Relaxed structures from a DFT study of (CH3)3CN adsorbed on Mo/N-terminated β-Mo2N(001)

They can include metastable forms and reference structures, such as a clean host or a free molecule. Learned potentials proposed many of the starting structures, and made any amorphous part.

A slab (C4H9Mo72N37), relaxed in rev-vdW-DF2 with the first 72 atoms held:
122
Lattice="12.0037 0 0 -3.0009 9.0027 0 0 0 27.5" pbc="T T F"
Mo 1.511 1.5 6
Mo 7.512 1.5 6
Mo -1.49 4.501 6
Mo 4.511 4.501 6
Mo 1.51 7.502 6
Mo 7.512 7.502 6
N 0.01 0 6.094
N 6.012 0 6.094
N 3.011 3.001 6.094
N 9.013 3.001 6.094
N 0.01 6.002 6.094
N 6.012 6.002 6.094
Mo 4.511 1.5 6.189
Mo 10.513 1.5 6.189
Mo 1.511 4.501 6.189
Mo 7.512 4.501 6.189
Mo -1.49 7.502 6.189
Mo 4.511 7.502 6.189
Mo 3.011 0 7.997
Mo 9.013 0 7.997
Mo 0.01 3.001 7.997
Mo 6.012 3.001 7.997
Mo 3.011 6.002 7.997
Mo 9.013 6.002 7.997
N 1.511 1.5 8.091
N 7.512 1.5 8.091
N -1.49 4.501 8.091
N 4.511 4.501 8.091
N 1.51 7.502 8.091
N 7.512 7.502 8.091
Mo 0.01 0 8.185
Mo 6.012 0 8.185
Mo 3.011 3.001 8.185
Mo 9.013 3.001 8.185
Mo 0.01 6.002 8.185
Mo 6.012 6.002 8.185
Mo 4.511 1.5 9.993
Mo 10.513 1.5 9.993
Mo 1.511 4.501 9.993
Mo 7.512 4.501 9.993
Mo -1.49 7.502 9.993
Mo 4.511 7.502 9.993
N 3.011 0 10.088
N 9.013 0 10.088
N 0.01 3.001 10.088
N 6.012 3.001 10.088
N 3.011 6.002 10.088
N 9.013 6.002 10.088
Mo 1.511 1.5 10.182
Mo 7.512 1.5 10.182
Mo -1.49 4.501 10.182
Mo 4.511 4.501 10.182
Mo 1.51 7.502 10.182
Mo 7.512 7.502 10.182
Mo 0.01 0 11.99
Mo 6.012 0 11.99
Mo 3.011 3.001 11.99
Mo 9.013 3.001 11.99
Mo 0.01 6.002 11.99
Mo 6.012 6.002 11.99
N 4.511 1.5 12.084
N 10.513 1.5 12.084
N 1.511 4.501 12.084
N 7.512 4.501 12.084
N -1.49 7.502 12.084
N 4.511 7.502 12.084
Mo 3.011 0 12.178
Mo 9.013 0 12.178
Mo 0.01 3.001 12.178
Mo 6.012 3.001 12.178
Mo 3.011 6.002 12.178
Mo 9.013 6.002 12.178
N -0.002 0.011 14.077
N 3.026 2.985 14.055
N 8.999 3.019 14.056
N 0.021 5.99 14.078
N 6.013 6.009 14.059
N 3.012 8.996 14.059
Mo 1.515 1.486 14.17
Mo 4.564 1.542 14.246
Mo 7.5 1.51 14.153
Mo -1.497 4.518 14.177
Mo 4.524 4.492 14.152
Mo -1.493 7.5 14.179
Mo 1.509 7.497 14.177
Mo 7.514 7.509 14.183
Mo 10.514 1.516 14.251
Mo 1.51 4.485 14.251
Mo 7.466 4.465 14.254
Mo 4.51 7.502 14.277
Mo 9.026 0.025 15.994
Mo 0.011 3.002 15.992
Mo 6.013 3.001 15.994
Mo 2.998 5.978 15.993
Mo 9.106 6.108 16.039
Mo -0.093 8.89 16.048
Mo 6.012 0.01 16.058
Mo 3.013 3.003 16.051
Mo 9.016 2.987 16.052
Mo 6.002 5.993 16.058
Mo -0.114 6.114 16.087
Mo -2.868 8.888 16.087
N 1.512 1.549 16.316
N 7.502 1.512 16.335
N 4.521 4.487 16.335
N 10.505 4.46 16.327
N 1.571 7.487 16.318
N 7.455 7.513 16.325
N -1.465 7.533 17.22
C -1.495 7.492 18.726
H 9.628 5.493 18.809
H 0.127 6.03 18.845
H 8.428 6.827 18.83
H 0.216 0.247 18.894
H 1.96 0.614 18.963
H 0.665 7.729 18.956
C 9.422 6.51 19.185
C -0.131 7.028 19.248
C -1.809 8.89 19.27
H 9.383 6.455 20.285
H -0.143 6.945 20.346
H -1.86 8.875 20.37

A slab (C4H9Mo72N37), relaxed in rev-vdW-DF2 with the first 72 atoms held:
122
Lattice="12.0037 0 0 -3.0009 9.0027 0 0 0 27.5" pbc="T T F"
Mo 1.511 1.5 6
Mo 7.512 1.5 6
Mo -1.49 4.501 6
Mo 4.511 4.501 6
Mo 1.51 7.502 6
Mo 7.512 7.502 6
N 0.01 0 6.094
N 6.012 0 6.094
N 3.011 3.001 6.094
N 9.013 3.001 6.094
N 0.01 6.002 6.094
N 6.012 6.002 6.094
Mo 4.511 1.5 6.189
Mo 10.513 1.5 6.189
Mo 1.511 4.501 6.189
Mo 7.512 4.501 6.189
Mo -1.49 7.502 6.189
Mo 4.511 7.502 6.189
Mo 3.011 0 7.997
Mo 9.013 0 7.997
Mo 0.01 3.001 7.997
Mo 6.012 3.001 7.997
Mo 3.011 6.002 7.997
Mo 9.013 6.002 7.997
N 1.511 1.5 8.091
N 7.512 1.5 8.091
N -1.49 4.501 8.091
N 4.511 4.501 8.091
N 1.51 7.502 8.091
N 7.512 7.502 8.091
Mo 0.01 0 8.185
Mo 6.012 0 8.185
Mo 3.011 3.001 8.185
Mo 9.013 3.001 8.185
Mo 0.01 6.002 8.185
Mo 6.012 6.002 8.185
Mo 4.511 1.5 9.993
Mo 10.513 1.5 9.993
Mo 1.511 4.501 9.993
Mo 7.512 4.501 9.993
Mo -1.49 7.502 9.993
Mo 4.511 7.502 9.993
N 3.011 0 10.088
N 9.013 0 10.088
N 0.01 3.001 10.088
N 6.012 3.001 10.088
N 3.011 6.002 10.088
N 9.013 6.002 10.088
Mo 1.511 1.5 10.182
Mo 7.512 1.5 10.182
Mo -1.49 4.501 10.182
Mo 4.511 4.501 10.182
Mo 1.51 7.502 10.182
Mo 7.512 7.502 10.182
Mo 0.01 0 11.99
Mo 6.012 0 11.99
Mo 3.011 3.001 11.99
Mo 9.013 3.001 11.99
Mo 0.01 6.002 11.99
Mo 6.012 6.002 11.99
N 4.511 1.5 12.084
N 10.513 1.5 12.084
N 1.511 4.501 12.084
N 7.512 4.501 12.084
N -1.49 7.502 12.084
N 4.511 7.502 12.084
Mo 3.011 0 12.178
Mo 9.013 0 12.178
Mo 0.01 3.001 12.178
Mo 6.012 3.001 12.178
Mo 3.011 6.002 12.178
Mo 9.013 6.002 12.178
N -0.001 0.011 14.076
N 3.025 2.983 14.055
N 8.998 3.017 14.055
N 0.022 5.99 14.079
N 6.011 6.008 14.059
N 3.01 8.994 14.061
Mo 1.517 1.483 14.172
Mo 7.5 1.509 14.153
Mo -1.496 4.516 14.172
Mo 4.523 4.492 14.152
Mo 7.46 4.46 14.247
Mo -1.488 7.503 14.179
Mo 1.51 7.496 14.186
Mo 7.514 7.509 14.175
Mo 4.559 1.537 14.253
Mo 10.513 1.516 14.251
Mo 1.51 4.485 14.252
Mo 4.513 7.503 14.277
Mo 9.027 0.025 15.995
Mo 0.007 2.997 15.991
Mo 6.011 3.001 15.995
Mo 2.999 5.978 15.992
Mo 9.115 6.113 16.047
Mo -0.084 8.896 16.04
Mo 6.022 0.009 16.059
Mo 3.009 3.011 16.051
Mo 9.012 2.996 16.052
Mo 6.013 5.991 16.058
Mo -0.109 6.117 16.087
Mo -2.867 8.888 16.087
N 1.516 1.543 16.32
N 7.503 1.516 16.335
N 4.521 4.489 16.335
N 10.512 4.456 16.32
N 1.569 7.493 16.33
N 7.451 7.517 16.315
N -1.524 7.485 17.22
C -1.466 7.484 18.726
H 0.269 6.15 18.766
H 0.334 8.725 18.79
H 1.804 0.644 18.901
H -1.308 5.311 18.909
H 8.537 6.64 18.964
H 8.578 8.422 18.971
C -0.749 6.213 19.198
C -0.69 8.718 19.206
C 9.117 7.516 19.3
H -0.632 6.214 20.294
H -0.601 8.721 20.304
H 9.143 7.515 20.401

A slab (C4H9Mo72N37), relaxed in rev-vdW-DF2 with the first 72 atoms held:
122
Lattice="12.0037 0 0 -3.0009 9.0027 0 0 0 27.5" pbc="T T F"
Mo 1.511 1.5 6
Mo 7.512 1.5 6
Mo -1.49 4.501 6
Mo 4.511 4.501 6
Mo 1.51 7.502 6
Mo 7.512 7.502 6
N 0.01 0 6.094
N 6.012 0 6.094
N 3.011 3.001 6.094
N 9.013 3.001 6.094
N 0.01 6.002 6.094
N 6.012 6.002 6.094
Mo 4.511 1.5 6.189
Mo 10.513 1.5 6.189
Mo 1.511 4.501 6.189
Mo 7.512 4.501 6.189
Mo -1.49 7.502 6.189
Mo 4.511 7.502 6.189
Mo 3.011 0 7.997
Mo 9.013 0 7.997
Mo 0.01 3.001 7.997
Mo 6.012 3.001 7.997
Mo 3.011 6.002 7.997
Mo 9.013 6.002 7.997
N 1.511 1.5 8.091
N 7.512 1.5 8.091
N -1.49 4.501 8.091
N 4.511 4.501 8.091
N 1.51 7.502 8.091
N 7.512 7.502 8.091
Mo 0.01 0 8.185
Mo 6.012 0 8.185
Mo 3.011 3.001 8.185
Mo 9.013 3.001 8.185
Mo 0.01 6.002 8.185
Mo 6.012 6.002 8.185
Mo 4.511 1.5 9.993
Mo 10.513 1.5 9.993
Mo 1.511 4.501 9.993
Mo 7.512 4.501 9.993
Mo -1.49 7.502 9.993
Mo 4.511 7.502 9.993
N 3.011 0 10.088
N 9.013 0 10.088
N 0.01 3.001 10.088
N 6.012 3.001 10.088
N 3.011 6.002 10.088
N 9.013 6.002 10.088
Mo 1.511 1.5 10.182
Mo 7.512 1.5 10.182
Mo -1.49 4.501 10.182
Mo 4.511 4.501 10.182
Mo 1.51 7.502 10.182
Mo 7.512 7.502 10.182
Mo 0.01 0 11.99
Mo 6.012 0 11.99
Mo 3.011 3.001 11.99
Mo 9.013 3.001 11.99
Mo 0.01 6.002 11.99
Mo 6.012 6.002 11.99
N 4.511 1.5 12.084
N 10.513 1.5 12.084
N 1.511 4.501 12.084
N 7.512 4.501 12.084
N -1.49 7.502 12.084
N 4.511 7.502 12.084
Mo 3.011 0 12.178
Mo 9.013 0 12.178
Mo 0.01 3.001 12.178
Mo 6.012 3.001 12.178
Mo 3.011 6.002 12.178
Mo 9.013 6.002 12.178
N 5.998 0.018 14.055
N 3.012 3.009 14.06
N 9.024 2.989 14.077
N 0.011 5.995 14.059
N 6 6.013 14.079
N -2.976 8.987 14.055
Mo 1.523 1.491 14.152
Mo 7.506 1.517 14.175
Mo -1.492 4.495 14.176
Mo 4.512 4.508 14.185
Mo 7.51 4.5 14.18
Mo -1.438 7.544 14.246
Mo 1.499 7.512 14.152
Mo 7.518 7.487 14.171
Mo 4.464 1.465 14.253
Mo 10.513 1.484 14.251
Mo 1.509 4.501 14.277
Mo 4.512 7.518 14.252
Mo 3.012 0 15.994
Mo 9.015 0.003 15.992
Mo -0.004 2.976 15.994
Mo 6.106 3.107 16.04
Mo 8.91 5.89 16.048
Mo 3.023 6.026 15.994
Mo 0.011 0.004 16.052
Mo 3.001 2.993 16.058
Mo 8.889 3.115 16.087
Mo 6.133 5.887 16.087
Mo 0.009 6.013 16.058
Mo 3.013 8.991 16.051
N 1.52 1.486 16.335
N 7.506 1.459 16.324
N -1.429 4.486 16.316
N 4.454 4.512 16.328
N 1.501 7.515 16.335
N 7.514 7.549 16.318
N 7.543 4.525 17.22
C 7.497 4.503 18.727
H 5.532 3.547 18.798
H 5.974 6.072 18.827
H 6.91 2.401 18.852
H 9.3 3.281 18.916
H 7.654 6.673 18.946
H 9.601 5.037 18.969
C 6.551 3.386 19.19
C 6.979 5.853 19.237
C 8.902 4.246 19.282
H 6.483 3.361 20.289
H 6.889 5.845 20.335
H 8.883 4.206 20.382
